Relaxed point defects in In3AsS3 (R-3m)

Each is one defect in a periodic cell, named by the atoms that it adds and removes. Nearby atoms may have rearranged, and its site needn't be the most stable one. Unless it was free, the lattice is the bulk crystal's, which may come from another functional.

One In vacancy (As8In23S24, charge +1), loosely relaxed in r2SCAN+rVV10:
55
Lattice="-7.7394 -4.4683 6.4837 0 8.9367 6.4837 -7.7394 4.4683 -6.4837" pbc="T T T"
In -7.738 4.364 -3.911
In -4.008 2.367 -3.236
S -5.776 1.158 -1.679
S -9.544 7.859 -1.731
S -13.453 1.136 -1.571
S -11.568 4.157 -1.523
S -3.899 4.371 -1.545
As -7.812 4.22 -1.293
In -7.843 6.579 -0.17
In -1.896 3.302 0.036
In -5.707 3.459 0.076
In -9.718 3.179 0.314
In -5.97 10.026 0.282
As -7.909 8.745 1.311
As -11.367 1.367 1.394
As -3.818 2.182 1.377
S -13.519 5.419 1.591
S -9.599 5.411 1.649
S -5.856 5.612 1.601
S -10.029 -0.48 1.71
S -15.263 2.308 1.651
S -7.58 2.406 1.714
S -9.818 12.165 1.717
In -3.834 6.818 2.484
In -7.728 0.09 2.603
In -11.572 6.706 2.613
In -15.34 4.476 3.235
In -7.638 4.473 3.241
In -11.578 2.24 3.882
In -7.716 8.836 3.878
In -3.85 2.102 3.996
S -9.82 -3.218 4.749
S -9.593 3.514 4.832
S -7.591 6.528 4.779
S -15.279 6.617 4.839
S -10.01 9.43 4.77
S -5.851 3.344 4.879
S -13.537 3.507 4.896
As -3.835 6.74 5.098
As -11.365 7.598 5.1
As -7.863 0.159 5.173
In -5.942 -1.138 6.233
In -9.743 5.741 6.169
In -5.739 5.523 6.446
In -1.907 5.645 6.443
In -3.925 8.945 6.449
In -7.809 2.349 6.607
As -7.834 4.691 7.771
S -3.915 4.572 8.026
S -11.577 4.763 8.009
S -13.457 7.783 8.025
S -5.773 7.787 8.142
S -9.533 1.078 8.191
In -3.998 6.578 9.705
In -7.745 4.556 10.386

One In vacancy (As8In23S24, charge +3), loosely relaxed in r2SCAN+rVV10:
55
Lattice="-7.7394 -4.4683 6.4837 0 8.9367 6.4837 -7.7394 4.4683 -6.4837" pbc="T T T"
In -7.77 4.527 -3.816
In -3.871 2.22 -3.079
S -5.785 1.154 -1.666
S -9.524 7.901 -1.716
S -3.865 4.306 -1.507
As -7.906 4.28 -1.229
In -7.8 6.622 -0.056
In -3.871 0.027 -0.023
In -5.827 3.393 0.055
In -13.163 3.371 0.167
In -10.037 3.369 0.167
In -5.92 9.91 0.19
As -3.863 2.237 1.319
As -11.62 0.631 1.389
As -7.906 8.833 1.366
S -13.341 -1.032 1.71
S -9.882 -1.024 1.708
S -15.226 2.339 1.666
S -7.979 2.344 1.667
S -13.498 5.535 1.677
S -9.713 5.537 1.681
S -5.968 5.558 1.67
In -3.866 6.692 2.43
In -11.609 6.97 2.598
In -7.712 0.06 2.668
In -3.873 -2.059 2.991
In -15.342 4.445 3.24
In -7.863 4.446 3.242
In -11.607 2.121 3.775
In -3.865 2.316 3.895
In -7.762 8.86 3.94
S -3.864 -0.066 4.698
S -13.228 9.925 4.708
S -9.994 9.919 4.711
S -9.695 -3.316 4.814
S -5.947 3.43 4.767
S -13.534 3.443 4.894
S -9.675 3.441 4.894
S -15.208 6.553 4.893
S -7.999 6.552 4.895
As -3.862 6.805 5.021
As -11.614 8.33 5.057
As -7.561 -0.19 5.253
In -5.786 5.592 6.336
In -1.939 5.594 6.342
In -7.688 2.152 6.421
In -9.638 -1.08 6.534
In -9.537 5.437 6.683
As -7.551 4.357 7.85
S -3.864 4.745 7.902
S -11.603 4.752 8.005
S -5.804 7.798 8.021
S -1.938 7.798 8.022
S -9.505 1.086 8.155
In -7.717 4.391 10.422

One In vacancy (As8In23S24, charge -1, atomic moments summing to 1.1 μB), loosely relaxed in r2SCAN+rVV10:
55
Lattice="-7.7394 -4.4683 6.4837 0 8.9367 6.4837 -7.7394 4.4683 -6.4837" pbc="T T T"
In -7.743 4.413 -3.908
S -5.692 1.178 -1.677
S -2.048 1.211 -1.682
S -9.564 7.846 -1.665
S -11.601 4.257 -1.617
S -3.88 4.411 -1.605
S -5.872 7.941 -1.606
As -7.771 4.407 -1.302
In -13.572 3.137 -0.069
In -9.63 3.107 -0.001
In -5.792 3.317 -0.007
In -7.738 6.679 -0.01
As -3.852 2.222 1.349
As -7.72 8.944 1.297
As -11.623 2.09 1.357
S -13.419 -1.026 1.635
S -9.85 -0.976 1.607
S -9.587 5.449 1.617
S -5.869 5.523 1.643
S -7.69 2.302 1.691
S -0.009 2.316 1.676
In -11.605 6.645 2.535
In -3.861 6.787 2.516
In -7.779 -0.092 2.581
In -11.605 -2.103 3.19
In -15.42 4.465 3.24
In -7.731 4.467 3.239
In -11.603 11.039 3.287
In -11.603 2.289 3.943
In -7.777 9.026 3.902
In -3.861 2.146 3.962
S -5.871 3.41 4.836
S -7.691 6.631 4.788
S -0.01 6.618 4.802
S -13.418 9.961 4.842
S -9.586 3.486 4.862
S -9.85 9.909 4.871
As -3.854 6.711 5.128
As -11.626 6.849 5.122
As -7.718 -0.009 5.185
In -9.674 -1.104 6.488
In -7.738 2.255 6.494
In -5.793 5.617 6.487
In -1.936 5.567 6.472
In -13.573 5.796 6.547
In -9.634 5.825 6.478
In -3.858 8.934 6.482
As -7.772 4.53 7.78
S -5.873 0.991 8.086
S -9.564 1.085 8.146
S -3.879 4.523 8.083
S -11.602 4.677 8.096
S -2.045 7.721 8.159
S -5.693 7.757 8.158
In -7.742 4.521 10.386

One In vacancy (As8In23S24, charge -3), loosely relaxed in r2SCAN+rVV10:
55
Lattice="-7.7394 -4.4683 6.4837 0 8.9367 6.4837 -7.7394 4.4683 -6.4837" pbc="T T T"
S -7.734 6.857 -4.745
In -7.738 8.901 -3.227
S -13.465 1.156 -1.631
S -2.015 1.153 -1.632
As -7.737 4.514 -1.607
S -7.739 11.063 -1.635
In -9.588 3.404 -0.174
In -5.878 3.417 -0.174
In -7.746 6.628 -0.119
In -11.682 -0.042 0.138
In -3.802 -0.045 0.139
In -13.627 3.288 0.148
In -1.841 3.274 0.149
In -9.681 10.155 0.132
In -5.8 10.153 0.129
As -11.51 2.293 1.263
As -3.964 2.292 1.263
As -7.74 8.853 1.274
S -7.735 2.334 1.623
S -9.595 5.534 1.638
S -5.885 5.536 1.637
In -7.741 0.036 2.591
In -11.593 6.688 2.582
In -3.885 6.688 2.581
In -7.739 4.454 3.191
In -11.641 2.207 3.861
In -3.839 2.207 3.862
In -7.737 8.968 3.869
S -11.537 -0.096 4.826
S -3.936 -0.096 4.827
S -13.574 3.45 4.842
S -9.575 3.396 4.801
S -5.905 3.395 4.801
S -1.907 3.453 4.844
S -7.738 6.585 4.785
S -9.773 10.053 4.827
S -5.706 10.055 4.83
As -7.738 -0.041 5.186
As -11.62 6.72 5.171
As -3.86 6.718 5.169
In -9.675 5.581 6.447
In -5.802 5.578 6.448
In -7.745 2.214 6.463
As -7.74 4.46 7.78
S -11.569 4.541 8.145
S -3.909 4.541 8.146
S -9.712 7.746 8.142
S -5.769 7.745 8.144
S -9.588 1.09 8.158
S -5.891 1.094 8.156
S -13.367 7.726 8.187
S -2.113 7.728 8.19
In -11.61 6.703 9.718
In -3.871 6.705 9.719
In -7.738 4.456 10.401

One In vacancy (As8In23S24, charge +4, atomic moments summing to 0.6 μB), loosely relaxed in r2SCAN+rVV10:
55
Lattice="-7.7394 -4.4683 6.4837 0 8.9367 6.4837 -7.7394 4.4683 -6.4837" pbc="T T T"
In -7.733 4.526 -3.919
In -3.869 2.183 -3.03
S -9.497 7.871 -1.707
S -5.785 1.158 -1.609
S -1.95 1.156 -1.611
S -11.604 4.263 -1.626
S -3.865 4.259 -1.461
As -7.669 4.433 -1.343
In -9.693 3.44 -0.096
In -7.75 6.685 -0.013
In -1.926 3.349 0.138
In -5.804 3.357 0.138
In -5.846 9.913 0.136
As -11.606 0.583 1.319
As -3.867 2.163 1.417
As -7.859 8.916 1.36
S -15.216 2.359 1.606
S -7.992 2.359 1.607
S -13.504 5.475 1.621
S -9.71 5.469 1.62
S -13.267 -1.015 1.701
S -9.945 -1.014 1.704
S -5.982 5.541 1.697
In -3.869 6.672 2.448
In -7.739 0.058 2.567
In -11.604 6.913 2.645
In -15.314 4.461 3.239
In -7.898 4.46 3.241
In -11.602 2.039 3.832
In -7.738 8.868 3.933
In -3.867 2.276 4.011
S -5.978 3.401 4.779
S -13.257 9.964 4.755
S -9.95 9.966 4.755
S -13.517 3.448 4.876
S -9.697 3.454 4.88
S -15.207 6.566 4.889
S -8.002 6.567 4.887
As -3.868 6.779 5.045
As -7.805 -0.031 5.143
As -11.603 8.4 5.173
In -5.803 5.587 6.334
In -1.928 5.591 6.333
In -5.777 -1.017 6.387
In -7.733 2.219 6.476
In -3.869 8.942 6.466
In -9.627 5.457 6.621
As -7.617 4.451 7.843
S -3.866 4.691 7.933
S -11.606 4.705 8.068
S -5.79 7.785 8.061
S -1.944 7.786 8.059
S -9.497 1.07 8.182
In -3.866 6.789 9.482
In -7.73 4.401 10.418

One In vacancy (As8In23S24, charge +2, atomic moments summing to 0.6 μB), loosely relaxed in r2SCAN+rVV10:
55
Lattice="-7.7394 -4.4683 6.4837 0 8.9367 6.4837 -7.7394 4.4683 -6.4837" pbc="T T T"
In -7.763 4.541 -3.788
In -3.862 2.127 -3.028
S -9.52 7.899 -1.715
S -5.802 1.132 -1.617
S -3.862 4.273 -1.514
As -7.938 4.301 -1.195
In -3.865 0.008 0.014
In -5.851 3.365 0.038
In -7.774 6.662 -0.04
In -13.117 3.42 0.189
In -10.102 3.397 0.226
As -11.613 0.488 1.321
As -3.864 2.244 1.311
As -7.73 8.953 1.259
S -15.186 2.334 1.653
S -8.003 2.339 1.655
S -5.958 5.533 1.662
S -13.527 5.602 1.688
S -9.685 5.596 1.694
S -13.317 -1.09 1.751
S -9.898 -1.062 1.758
In -3.868 6.629 2.506
In -7.707 0.079 2.699
In -11.607 6.965 2.678
In -3.867 -2.094 3.037
In -15.348 4.457 3.237
In -7.843 4.457 3.236
In -11.602 2.045 3.712
In -7.756 8.87 3.843
In -3.866 2.329 3.886
S -3.855 -0.035 4.64
S -13.272 9.947 4.738
S -9.94 9.933 4.74
S -13.523 3.386 4.829
S -9.684 3.389 4.818
S -5.945 3.427 4.777
S -7.972 6.584 4.843
S -9.664 -3.339 4.866
S -15.208 6.586 4.852
As -3.87 6.761 5.094
As -11.603 8.338 5.12
As -7.543 -0.142 5.291
In -9.859 5.545 6.447
In -5.835 5.601 6.382
In -1.898 5.61 6.37
In -9.61 -1.115 6.527
In -7.725 2.215 6.455
In -13.401 5.491 6.506
As -7.789 4.519 7.725
S -3.868 4.725 7.952
S -5.802 7.797 8.058
S -1.93 7.791 8.054
S -9.512 1.061 8.16
S -11.61 4.59 8.189
In -7.706 4.403 10.31

One In vacancy (As8In23S24, charge -2, atomic moments summing to 0.6 μB), relaxed in r2SCAN+rVV10:
55
Lattice="-7.7394 -4.4683 6.4837 0 8.9367 6.4837 -7.7394 4.4683 -6.4837" pbc="T T T"
In -7.738 4.394 -3.851
S -5.687 1.187 -1.677
S -2.045 1.188 -1.679
S -9.596 7.858 -1.654
S -11.605 4.266 -1.608
S -3.867 4.428 -1.622
As -7.817 4.405 -1.248
In -5.777 3.369 -0.02
In -7.734 6.701 -0.004
In -13.517 3.118 0.084
In -9.693 3.125 0.089
As -7.657 8.996 1.243
As -11.603 1.798 1.297
As -3.868 2.228 1.34
S -13.615 5.465 1.632
S -9.597 5.471 1.635
S -13.438 -1.041 1.66
S -9.779 -1.035 1.655
S -7.68 2.306 1.717
S -0.05 2.303 1.713
S -5.875 5.545 1.651
In -3.865 6.806 2.526
In -7.738 -0.072 2.632
In -11.609 6.611 2.659
In -11.605 -2.117 3.189
In -15.464 4.466 3.237
In -7.748 4.469 3.24
In -11.603 11.05 3.289
In -11.605 2.323 3.821
In -7.735 9.008 3.847
In -3.867 2.127 3.953
S -5.875 3.391 4.829
S -13.615 3.465 4.843
S -9.597 3.467 4.847
S -7.684 6.63 4.765
S -0.053 6.628 4.762
S -13.433 9.967 4.823
S -9.773 9.977 4.82
As -3.868 6.705 5.139
As -7.656 -0.065 5.236
As -11.609 7.136 5.183
In -13.521 5.814 6.392
In -9.697 5.809 6.393
In -9.696 -1.1 6.465
In -7.732 2.233 6.48
In -5.779 5.569 6.5
In -1.958 5.565 6.499
In -3.867 8.935 6.48
As -7.818 4.529 7.728
S -9.595 1.076 8.133
S -3.867 4.505 8.1
S -11.607 4.667 8.087
S -5.689 7.748 8.159
S -2.045 7.747 8.156
In -7.736 4.538 10.331

One As vacancy (As7In24S24, charge +1), relaxed in r2SCAN+rVV10:
55
Lattice="-7.7394 -4.4683 6.4837 0 8.9367 6.4837 -7.7394 4.4683 -6.4837" pbc="T T T"
In -7.743 4.455 -3.26
S -13.438 1.184 -1.694
S -2.044 1.181 -1.698
S -7.74 11.042 -1.696
S -9.745 1.282 -1.597
S -5.738 1.283 -1.596
S -11.52 4.318 -1.574
S -3.959 4.317 -1.576
S -9.52 7.824 -1.602
S -5.964 7.822 -1.602
In -9.823 3.252 0.13
In -5.655 3.256 0.133
In -7.744 6.857 0.056
As -11.734 2.149 1.409
As -3.744 2.149 1.409
S -9.513 5.492 1.425
S -5.97 5.495 1.425
As -7.74 9.05 1.393
S -7.74 2.418 1.473
In -7.741 -0.003 2.491
In -11.608 6.7 2.482
In -3.875 6.698 2.483
In -3.845 -2.204 3.197
In -7.741 4.477 3.178
In -11.665 2.184 3.993
In -3.816 2.184 3.992
In -7.741 9.007 3.981
S -9.593 3.409 4.74
S -5.891 3.407 4.739
S -7.741 6.598 4.739
As -7.739 0.016 5.096
As -11.597 6.685 5.102
As -3.884 6.683 5.103
In -7.746 2.236 6.436
In -9.595 -1.181 6.502
In -5.882 -1.175 6.508
In -9.677 5.586 6.457
In -5.804 5.582 6.455
In -13.56 5.675 6.513
In -1.918 5.682 6.515
In -11.704 8.898 6.49
In -3.79 8.9 6.485
As -7.741 4.466 7.766
S -9.597 1.054 8.085
S -5.887 1.058 8.087
S -11.623 4.575 8.115
S -3.858 4.577 8.114
S -9.771 7.788 8.096
S -5.712 7.785 8.095
S -2.028 7.774 8.15
S -7.739 -2.123 8.163
S -13.457 7.772 8.151
In -7.742 -0.032 9.667
In -11.636 6.732 9.679
In -7.739 4.46 10.386

One As vacancy (As7In24S24, charge +3), loosely relaxed in r2SCAN+rVV10:
55
Lattice="-7.7394 -4.4683 6.4837 0 8.9367 6.4837 -7.7394 4.4683 -6.4837" pbc="T T T"
In -7.743 4.479 -4.674
In -7.742 8.982 -3.194
S -13.468 1.164 -1.633
S -2.015 1.161 -1.635
S -9.735 1.328 -1.568
S -5.75 1.327 -1.568
S -11.469 4.31 -1.558
S -4.012 4.311 -1.558
S -9.474 7.77 -1.561
S -6.01 7.767 -1.561
S -7.74 11.073 -1.636
In -9.868 3.231 0.268
In -5.61 3.232 0.269
In -7.743 6.937 0.269
As -11.808 2.106 1.442
As -3.669 2.106 1.443
As -7.74 9.187 1.437
S -7.74 2.417 1.509
S -9.512 5.487 1.488
S -5.97 5.487 1.488
In -7.743 -0.004 2.501
In -11.608 6.703 2.49
In -3.875 6.701 2.49
In -7.743 4.462 3.244
In -11.559 -2.253 3.288
In -3.924 -2.252 3.287
In -11.661 2.195 4.021
In -3.821 2.195 4.021
In -7.742 8.993 4.024
S -9.601 3.397 4.782
S -5.883 3.395 4.779
S -7.74 6.603 4.776
As -7.74 0.041 5.098
As -11.571 6.675 5.094
As -3.91 6.677 5.094
In -9.673 -1.084 6.441
In -5.805 -1.08 6.445
In -13.51 5.568 6.435
In -1.969 5.571 6.435
In -11.584 8.913 6.433
In -3.904 8.913 6.434
In -7.742 2.237 6.464
In -9.672 5.581 6.468
In -5.808 5.578 6.465
As -7.74 4.467 7.769
S -7.739 -2.056 8.115
S -9.58 1.039 8.131
S -5.903 1.04 8.133
S -11.631 4.595 8.141
S -3.847 4.596 8.141
S -13.408 7.743 8.106
S -2.075 7.74 8.104
S -9.789 7.771 8.133
S -5.696 7.77 8.133
In -7.74 4.46 10.354

One As vacancy (As7In24S24, charge -1), loosely relaxed in r2SCAN+rVV10:
55
Lattice="-7.7394 -4.4683 6.4837 0 8.9367 6.4837 -7.7394 4.4683 -6.4837" pbc="T T T"
In -7.751 4.583 -3.358
In -7.743 8.885 -3.231
S -13.436 1.172 -1.664
S -9.72 1.191 -1.689
S -5.762 1.189 -1.686
S -2.047 1.171 -1.668
S -7.741 11.06 -1.692
S -11.419 4.338 -1.622
S -4.065 4.338 -1.623
S -9.533 7.77 -1.606
S -5.952 7.767 -1.609
In -6.227 3.337 -0.198
In -9.231 3.356 -0.238
In -11.626 0.034 0.075
In -3.857 0.03 0.069
In -13.518 3.309 0.119
In -1.968 3.315 0.105
In -7.743 6.897 0.184
As -4.079 2.343 1.245
As -11.387 2.353 1.239
As -7.739 9.161 1.343
S -9.495 5.513 1.521
S -5.989 5.515 1.518
S -13.605 5.535 1.691
S -1.88 5.534 1.686
S -7.746 2.172 1.819
In -11.544 6.696 2.498
In -3.938 6.696 2.498
In -7.741 -0.125 2.674
In -11.634 -2.203 3.207
In -3.852 -2.203 3.207
In -7.743 4.352 3.229
In -11.657 2.16 3.831
In -3.825 2.159 3.836
In -7.741 8.896 3.908
S -9.625 3.37 4.832
S -5.857 3.369 4.829
S -7.742 6.532 4.754
As -3.927 6.748 5.114
As -11.552 6.752 5.114
As -7.737 -0.085 5.24
In -7.743 2.198 6.463
In -9.696 5.543 6.469
In -5.787 5.543 6.464
In -13.518 5.719 6.466
In -1.961 5.718 6.471
As -7.74 4.441 7.778
S -7.746 -2.077 8.135
S -11.642 4.569 8.11
S -3.841 4.57 8.11
S -9.753 7.719 8.14
S -5.729 7.72 8.137
S -13.389 7.813 8.099
S -2.098 7.809 8.097
In -7.74 4.487 10.395

One As vacancy (As7In24S24, charge -3), loosely relaxed in r2SCAN+rVV10:
55
Lattice="-7.7394 -4.4683 6.4837 0 8.9367 6.4837 -7.7394 4.4683 -6.4837" pbc="T T T"
In -7.736 4.588 -3.333
In -11.546 2.258 -3.236
In -3.931 2.257 -3.237
S -9.706 1.205 -1.662
S -5.76 1.178 -1.669
S -11.422 4.408 -1.658
S -4.036 4.406 -1.661
S -7.742 11.073 -1.682
S -13.418 1.184 -1.646
S -2.062 1.18 -1.649
In -7.773 6.461 -0.252
In -9.263 3.427 -0.165
In -6.18 3.391 -0.152
In -11.674 0.014 0.085
In -3.808 0.001 0.067
In -13.512 3.338 0.091
In -1.957 3.334 0.079
In -9.653 10.084 0.059
In -5.831 10.078 0.06
As -11.392 2.34 1.203
As -4.066 2.321 1.203
As -7.744 8.754 1.21
S -5.912 5.509 1.644
S -9.599 5.515 1.676
S -11.613 9.012 1.7
S -3.87 9.007 1.693
S -7.742 2.232 1.836
In -7.742 -0.09 2.638
In -3.897 6.65 2.576
In -11.606 6.66 2.598
In -7.745 4.486 3.266
In -11.598 2.263 3.787
In -3.889 2.258 3.788
In -7.741 8.989 3.772
S -13.617 3.365 4.746
S -1.886 3.388 4.736
S -7.739 6.634 4.822
S -9.584 3.406 4.86
S -5.903 3.406 4.854
As -7.732 -0.078 5.196
As -11.621 6.718 5.193
As -3.869 6.702 5.177
In -7.746 2.223 6.413
In -9.678 5.588 6.496
In -5.807 5.589 6.503
As -7.743 4.453 7.806
S -7.736 -2.082 8.088
S -9.583 1.101 8.121
S -5.907 1.107 8.127
S -13.434 7.744 8.121
S -2.046 7.746 8.115
S -9.775 7.742 8.166
S -5.703 7.746 8.167
In -7.742 -0.019 9.687
In -7.737 4.509 10.412

One As vacancy (As7In24S24, charge -2, atomic moments summing to 0.6 μB), loosely relaxed in r2SCAN+rVV10:
55
Lattice="-7.7394 -4.4683 6.4837 0 8.9367 6.4837 -7.7394 4.4683 -6.4837" pbc="T T T"
In -11.562 2.268 -3.261
In -3.922 2.263 -3.267
In -7.738 4.621 -3.342
In -7.746 8.893 -3.257
S -13.418 1.18 -1.663
S -9.722 1.183 -1.67
S -5.756 1.179 -1.672
S -2.065 1.18 -1.668
S -9.549 7.779 -1.653
S -5.936 7.776 -1.657
S -11.42 4.371 -1.639
S -4.057 4.369 -1.642
In -9.257 3.345 -0.177
In -6.228 3.347 -0.189
In -11.685 0.024 0.065
In -3.796 0.025 0.068
In -13.506 3.346 0.1
In -1.979 3.343 0.092
In -7.74 6.763 0.079
As -11.408 2.332 1.231
As -4.078 2.335 1.228
As -7.74 9.032 1.305
S -9.517 5.507 1.566
S -5.964 5.509 1.568
S -11.585 9.02 1.656
S -3.896 9.019 1.651
S -7.742 2.173 1.843
In -11.565 6.669 2.525
In -3.919 6.672 2.528
In -7.74 -0.144 2.654
In -7.74 4.392 3.247
In -11.632 2.209 3.82
In -3.846 2.209 3.817
In -7.74 8.934 3.878
S -9.604 3.389 4.844
S -5.877 3.388 4.843
S -7.74 6.573 4.78
S -0.001 6.599 4.791
As -11.571 6.736 5.133
As -3.91 6.735 5.136
As -7.741 -0.088 5.211
In -7.745 2.214 6.415
In -9.684 5.575 6.494
In -5.794 5.566 6.493
In -13.533 5.67 6.475
In -1.948 5.672 6.479
As -7.741 4.441 7.795
S -7.743 -2.073 8.101
S -9.594 1.086 8.145
S -5.893 1.086 8.148
S -9.777 7.731 8.144
S -5.703 7.731 8.144
S -13.423 7.779 8.103
S -2.061 7.781 8.108
In -7.74 4.508 10.405

One S vacancy (As8In24S23, charge +2), loosely relaxed in r2SCAN+rVV10:
55
Lattice="-7.7394 -4.4683 6.4837 0 8.9367 6.4837 -7.7394 4.4683 -6.4837" pbc="T T T"
In -7.763 4.463 -3.919
S -9.49 7.9 -1.753
S -13.453 1.141 -1.658
S -11.608 4.368 -1.665
S -9.797 1.21 -1.614
S -5.711 7.782 -1.493
As -7.758 4.493 -1.329
In -5.835 3.222 -0.184
In -11.586 -0.002 0.023
In -9.684 3.385 0.019
In -7.724 6.681 0.071
In -5.83 10.125 0.054
In -3.871 0.016 0.168
As -11.606 2.238 1.317
As -3.865 2.364 1.3
As -7.763 8.951 1.315
S -7.711 2.334 1.605
S -13.611 5.497 1.647
S -9.584 5.549 1.644
S -5.885 5.51 1.642
S -5.743 -1.14 1.749
In -7.798 0.038 2.587
In -11.599 6.725 2.562
In -4.795 7.253 2.959
In -7.713 4.45 3.173
In -11.596 11.161 3.252
In -15.093 4.244 3.365
In -11.5 2.173 3.898
In -3.808 2.224 3.905
In -7.86 8.994 3.915
S -0.029 6.487 4.71
S -11.568 -0.184 4.773
S -9.48 3.386 4.775
S -5.799 3.473 4.815
S -7.692 6.623 4.762
S -5.706 10.011 4.754
S -2.031 10.01 4.805
As -7.757 0.016 5.205
As -11.642 6.717 5.152
As -3.945 6.745 5.3
In -9.618 -1.349 6.313
In -7.465 2.298 6.33
In -9.625 5.611 6.313
In -5.789 -1.155 6.433
In -1.929 5.527 6.373
In -5.857 5.634 6.651
As -7.847 4.397 7.791
S -7.732 -2.118 8.129
S -11.631 4.616 8.107
S -3.862 4.585 8.128
S -9.727 7.728 8.086
S -2.007 7.722 8.121
S -13.469 7.801 8.119
In -11.592 6.705 9.646
In -7.704 4.414 10.394

One interstitial In atom (As8In25S24, charge +1), relaxed in r2SCAN+rVV10:
57
Lattice="-7.7394 -4.4683 6.4837 0 8.9367 6.4837 -7.7394 4.4683 -6.4837" pbc="T T T"
S -9.729 3.333 -4.771
S -5.753 3.347 -4.72
S -7.736 6.749 -4.735
In -7.786 4.457 -3.558
S -9.728 1.211 -1.634
S -5.721 1.2 -1.63
S -11.582 4.357 -1.63
S -3.868 4.357 -1.609
S -9.568 7.867 -1.63
S -5.889 7.865 -1.614
As -7.743 4.476 -1.072
In -15.33 0.008 -0.003
In -1.961 3.397 0.032
In -5.749 9.978 0.018
In -5.754 3.345 0.096
In -9.718 3.352 0.13
In -7.742 6.762 0.103
As -11.676 2.185 1.334
As -3.819 2.189 1.348
As -7.744 9.026 1.339
S -7.737 2.325 1.691
S -5.873 5.547 1.683
S -9.599 5.553 1.704
In -7.729 -0.023 2.529
In -11.637 6.729 2.529
In -3.844 6.715 2.524
In -15.457 4.464 3.238
In -7.726 4.467 3.239
In -11.591 11.166 3.219
In -11.595 -2.232 3.255
In -11.637 2.205 3.944
In -7.726 8.952 3.945
In -3.843 2.22 3.953
S -9.598 3.378 4.775
S -5.875 3.386 4.794
S -7.737 6.607 4.789
As -7.744 -0.094 5.136
As -11.676 6.749 5.14
As -3.822 6.74 5.128
In -9.722 5.576 6.346
In -7.737 2.17 6.375
In -1.957 5.541 6.444
In -5.756 5.59 6.387
In -5.744 -1.039 6.453
In -11.424 8.935 6.48
In -3.956 8.935 6.474
As -7.746 4.457 7.55
S -9.57 1.068 8.108
S -5.889 1.066 8.092
S -11.585 4.579 8.107
S -3.868 4.574 8.08
S -9.734 7.721 8.113
S -5.722 7.738 8.103
In -7.788 4.469 10.037
S -7.737 2.179 11.213
S -9.731 5.601 11.243
S -5.754 5.589 11.194

One interstitial In atom (As8In25S24, charge +3), loosely relaxed in r2SCAN+rVV10:
57
Lattice="-7.7394 -4.4683 6.4837 0 8.9367 6.4837 -7.7394 4.4683 -6.4837" pbc="T T T"
S -5.945 3.307 -4.703
S -7.789 6.598 -4.716
In -8.086 4.281 -3.654
S -9.597 1.336 -1.762
S -11.392 4.432 -1.766
S -5.737 1.226 -1.659
S -9.543 7.85 -1.658
As -7.592 4.554 -1.205
In -10.699 0.03 0.007
In -1.848 3.136 -0.023
In -9.536 3.453 0.029
In -5.88 10.138 -0.003
In -5.676 3.41 0.073
In -7.677 6.777 0.07
In -13.759 0.931 0.488
As -3.831 2.144 1.305
As -11.603 2.255 1.285
As -7.797 9.004 1.308
S -3.96 9.07 1.647
S -7.725 2.332 1.665
S -1.89 5.396 1.659
S -9.594 5.538 1.682
S -5.878 5.552 1.669
In -3.85 6.716 2.57
In -7.619 0.06 2.69
In -11.515 6.777 2.686
In -7.688 4.467 3.232
In -3.839 11.132 3.28
In -11.696 2.173 3.936
In -3.864 2.393 3.864
In -7.607 8.837 3.87
S -9.662 3.385 4.731
S -11.498 -0.148 4.813
S -5.945 3.303 4.829
S -13.609 3.502 4.819
S -7.815 6.564 4.829
S -0.076 6.584 4.841
S -2.095 9.989 4.84
As -3.968 6.647 5.146
As -7.63 -0.103 5.276
As -11.668 6.899 5.269
In -8.054 2.172 6.42
In -9.837 5.436 6.379
In -5.88 5.469 6.44
In -2.04 5.507 6.424
In -4.074 8.874 6.447
In -5.361 -0.351 6.483
As -7.875 4.398 7.688
S -3.92 4.571 8.131
S -5.772 7.687 8.133
S -2.14 7.716 8.072
S -5.889 1.261 8.264
S -9.607 7.694 8.279
In -3.895 6.688 9.643
In -7.74 0.045 9.755
In -7.918 4.35 10.241
S -5.937 5.644 11.067

One interstitial In atom (As8In25S24, charge -1), relaxed in r2SCAN+rVV10:
57
Lattice="-7.7394 -4.4683 6.4837 0 8.9367 6.4837 -7.7394 4.4683 -6.4837" pbc="T T T"
In -7.838 2.741 -3.555
In -5.85 5.595 -3.272
S -5.965 7.888 -1.6
S -7.771 11.064 -1.636
As -7.786 4.528 -1.508
In -3.931 0.106 -0.065
In -5.805 3.481 -0.133
In -9.695 3.361 -0.007
In -7.865 6.748 0.017
In -13.577 3.157 0.086
As -3.926 2.328 1.281
As -7.783 9.047 1.392
As -11.582 2.149 1.477
S -2.186 -1.099 1.61
S -7.7 2.342 1.613
S -5.952 5.601 1.617
S -0.075 2.423 1.696
S -13.546 5.482 1.714
S -9.608 5.529 1.673
In -3.88 6.679 2.529
In -11.609 6.888 2.499
In -7.759 0.048 2.597
In -3.96 -2.141 3.211
In -7.616 4.352 3.249
In -0.097 4.47 3.239
In -11.476 3.907 3.539
In -3.829 2.169 3.85
In -7.703 8.73 3.972
S -5.757 10.132 4.743
S -9.728 -3.292 4.832
S -11.576 -0.168 4.753
S -3.935 -0.118 4.844
S -9.384 3.281 4.844
S -7.77 6.467 4.844
S -13.367 10.002 4.834
S -9.713 10.098 4.792
S -5.779 3.421 4.853
S -1.918 3.455 4.873
As -11.552 6.562 5.075
As -3.936 6.787 5.105
As -7.663 -0.068 5.166
In -11.418 8.864 6.447
In -9.696 -1.023 6.482
In -7.482 2.162 6.476
In -9.652 5.349 6.494
In -13.562 5.603 6.457
In -5.833 5.666 6.493
In -1.993 5.713 6.465
As -7.65 4.386 7.842
S -13.374 7.75 8.049
S -9.569 1.144 8.106
S -11.604 4.57 8.106
S -3.871 4.683 8.098
S -9.654 7.68 8.061
S -5.762 7.82 8.086
In -11.496 6.722 9.692
In -7.721 4.481 10.419
